YCd4SbS3O (Pmmm)

This crystal was built from YCd4AsO4 (P4/mmm; itself a randomly generated crystal) by replacing As by P, then replacing P by Sb, then replacing 75% of the O by S in an ordered pattern.

Method
Structure relaxed by PBE in a DFT program. Relaxed separately: the machine-learned potential MACE-MPA-0.

Computing times, on virtual CPUs of a shared Intel Xeon (Granite Rapids) server
Method | k-points | One run
PBE | 6×6×4 | 2 min on 1 CPU
HSE06 | 4×4×2 | 4.7 min on 2 CPUs
MACE-MPA-0 | n/a | under 1 s on 1 CPU
One run is the wall time to compute the 10-atom cell from scratch, at fixed geometry with those k-points, plus any analysis of its bands, orbitals and charges, which differs between methods.

A machine-learned potential finds that this structure, once disturbed, distorts and gains at least 119 meV per atom. The density of states is a broadened average over interpolated bands, and can be 20% or more from the value at the Fermi level itself. The formation energy's elemental references include the S8 molecule.

Properties
Method | Formation energy (eV/atom) | Volume per atom (Å³) | Density of states within 0.4 eV of E_F (states/eV per atom)
PBE | −0.733 | 23.77 | 0.15
MACE-MPA-0 | −0.766 | 23.81 | n/a

It has no band gap in PBE.

Stability
At 0 K, MACE-MPA-0 finds it unstable, with imaginary vibration at the zone centre (down to 114i cm⁻¹).

Structure
The crystal is orthorhombic, Pmmm (No. 47), with a = 4.946 Å, b = 5.573 Å, c = 8.624 Å. Its sites are S 2t (1/2, 1/2, 0.188), 1d (1/2, 0, 1/2); O 1g (0, 1/2, 1/2); Sb 1a (0, 0, 0); Y 1h (1/2, 1/2, 1/2); Cd 2r (0, 1/2, 0.231), 2s (1/2, 0, 0.196).